Relaxed point defects in Sn3O4F4 (C2/c)

Each is one defect in a periodic cell, named by the atoms that it adds and removes. Nearby atoms may have rearranged, and its site needn't be the most stable one. Unless it was free, the lattice is the bulk crystal's, which may come from another functional.

One interstitial H atom (F72HO72Sn54, charge +1), relaxed in r2SCAN+rVV10:
199
Lattice="-10.5218 -8.5525 5.1531 10.5218 -8.5525 -5.1531 7.2307 -8.5525 10.3081" pbc="T T T"
O 8.992 -9.184 -3.188
F 6.551 -10.841 -2.928
F 6.387 -7.986 -2.754
O 11.16 -10.8 -1.867
Sn 7.396 -12.384 -1.799
Sn 7.398 -6.685 -1.795
Sn 9.714 -9.498 -1.285
Sn 2.574 -15.26 -0.807
Sn 12.009 -12.378 -0.78
Sn 2.506 -9.478 -0.796
Sn 2.58 -3.83 -0.776
O 8.26 -10.807 -0.724
O 8.458 -13.634 -0.615
O 8.459 -7.943 -0.615
F 6.017 -6.275 -0.351
F 6.021 -11.961 -0.339
F 5.833 -14.815 -0.177
F 5.821 -9.164 -0.183
F 3.577 -5.136 0.191
F 3.6 -10.763 0.325
F 3.368 -13.689 0.367
F 3.401 -8.003 0.351
O 0.979 -12.018 0.604
O 0.959 -6.322 0.612
O 1.149 -14.903 0.68
O 10.616 -11.996 0.709
O 1.193 -9.175 0.735
O 1.183 -3.451 0.711
Sn 6.904 -10.412 0.771
Sn -0.313 -16.195 1.275
Sn 9.171 -13.306 1.288
Sn -0.305 -10.457 1.285
Sn -0.278 -4.746 1.286
H 3.386 -11.21 1.37
Sn 1.918 -13.362 1.761
Sn 2.018 -7.55 1.807
O -1.728 -14.856 1.866
O 7.725 -11.991 1.86
O -1.737 -9.147 1.867
O -1.738 -3.452 1.86
O 7.908 -14.854 1.963
O -1.507 -12.036 1.95
O 7.924 -9.154 1.963
O -1.517 -6.314 1.953
F 5.468 -16.52 2.23
F -3.963 -13.691 2.224
F 5.5 -10.813 2.215
F -3.965 -7.976 2.219
F 3.09 -11.796 2.313
F 5.267 -13.6 2.37
F -4.122 -10.83 2.387
F 5.288 -7.963 2.364
F -4.139 -5.128 2.393
F 3.021 -17.658 2.756
F 12.467 -14.823 2.769
F 3.038 -6.264 2.771
F 2.88 -14.738 2.947
F 12.298 -11.971 2.931
F 2.855 -9.118 2.919
F 2.868 -3.413 2.927
O 0.419 -16.47 3.186
O 9.854 -13.64 3.197
O 0.436 -10.799 3.175
O 0.419 -5.085 3.192
O 10.067 -16.509 3.293
Sn 15.718 -15.242 3.342
O 0.654 -13.625 3.314
O 10.07 -10.803 3.287
O 0.625 -7.95 3.283
Sn 6.303 -6.683 3.346
Sn 6.302 -18.082 3.351
Sn 6.355 -12.379 3.352
Sn -3.139 -9.519 3.358
Sn 8.612 -15.206 3.864
Sn -0.842 -12.334 3.872
Sn 8.623 -9.496 3.867
Sn -0.833 -6.642 3.862
Sn 10.913 -18.087 4.376
O 7.157 -16.51 4.441
Sn 1.483 -15.246 4.393
O -2.277 -13.654 4.44
Sn 10.916 -12.38 4.376
O 7.166 -10.802 4.44
Sn 1.455 -9.514 4.378
O -2.285 -7.946 4.441
O 7.366 -19.339 4.532
O 16.77 -16.507 4.519
O 7.373 -13.645 4.535
O -2.06 -10.77 4.533
O 7.365 -7.939 4.525
F 4.92 -11.965 4.748
F 4.922 -17.674 4.798
F 14.339 -14.835 4.795
F -4.516 -9.11 4.805
F 4.921 -6.277 4.793
F 4.747 -9.136 4.94
F 4.753 -20.527 4.961
F 14.165 -17.682 4.965
F 4.758 -14.826 4.95
F -4.673 -11.973 4.96
F 2.493 -10.877 5.217
F 2.506 -16.539 5.34
F 11.914 -13.682 5.347
F 2.487 -5.13 5.338
F -6.946 -7.973 5.354
F 2.323 -19.382 5.505
F 11.749 -16.541 5.516
F 2.32 -13.689 5.506
F -7.109 -10.83 5.505
F 2.318 -7.992 5.506
O -0.118 -17.71 5.773
O 9.3 -14.865 5.772
O -0.129 -12.008 5.769
O -9.571 -9.181 5.763
O -0.125 -6.321 5.768
O 9.522 -17.704 5.877
Sn 5.761 -16.124 5.923
O 0.088 -14.841 5.861
Sn -3.675 -13.272 5.933
O 9.517 -11.998 5.863
Sn 5.755 -10.426 5.916
O 0.086 -9.148 5.873
Sn -3.674 -7.561 5.935
Sn 8.057 -19.001 6.436
Sn -1.364 -16.145 6.443
Sn 8.062 -13.297 6.442
Sn -1.376 -10.447 6.449
Sn 10.362 -16.115 6.945
Sn -8.492 -10.421 6.947
Sn 0.944 -18.973 6.954
O 6.609 -17.701 7.022
O -2.822 -14.846 7.015
Sn 0.933 -13.264 6.954
O 6.591 -12.004 7.004
O -2.826 -9.14 7.018
Sn 0.938 -7.566 6.959
O 6.822 -20.567 7.106
O 6.81 -14.859 7.102
O -2.61 -12.015 7.11
O 6.809 -9.17 7.099
F 4.358 -10.839 7.345
F 4.373 -22.236 7.372
F 4.378 -16.531 7.37
F -5.056 -13.681 7.377
F 4.208 -19.386 7.538
F 4.194 -13.684 7.527
F -5.227 -10.822 7.534
F 4.194 -7.986 7.525
F 1.947 -17.671 7.918
F 11.361 -14.834 7.934
F 1.942 -11.955 7.9
F 11.341 -20.532 7.966
F 11.169 -17.683 8.128
F 1.769 -14.813 8.082
F 11.193 -11.972 8.087
F 1.771 -9.123 8.081
O -0.667 -16.481 8.347
O 8.961 -22.213 8.449
O 8.767 -19.351 8.366
O 8.941 -16.481 8.426
O -0.457 -13.65 8.443
O 8.742 -13.634 8.35
O -0.676 -10.787 8.352
O 8.96 -10.81 8.439
Sn 5.203 -18.08 8.502
Sn 5.191 -12.381 8.493
Sn 7.488 -20.92 9.006
Sn 7.481 -15.18 9.01
Sn -1.917 -12.353 9.018
Sn 7.495 -9.517 9.005
Sn 0.389 -15.227 9.532
O 6.045 -22.219 9.596
O 6.054 -16.51 9.599
O -3.371 -13.658 9.592
O 6.035 -10.811 9.586
O 6.274 -19.34 9.68
O 6.252 -13.631 9.687
F 3.807 -11.978 9.941
F 3.823 -17.675 9.952
F 3.658 -20.527 10.116
F 3.647 -14.822 10.11
F 1.392 -16.526 10.499
F 1.384 -10.834 10.508
F 1.224 -19.383 10.665
F 1.22 -13.674 10.668
O -1.22 -17.713 10.927
O -1.225 -12.012 10.931
O -1.008 -14.848 11.024
Sn 4.642 -21.841 11.081
Sn 4.648 -16.12 11.081
Sn -4.768 -13.278 11.076
Sn 4.639 -10.438 11.08
Sn -2.472 -16.155 11.585
Sn -0.163 -18.975 12.108
Sn -0.165 -13.268 12.11
O -3.922 -14.849 12.17
F 0.837 -17.674 13.079
F 0.676 -14.819 13.239
O -1.785 -16.503 13.491
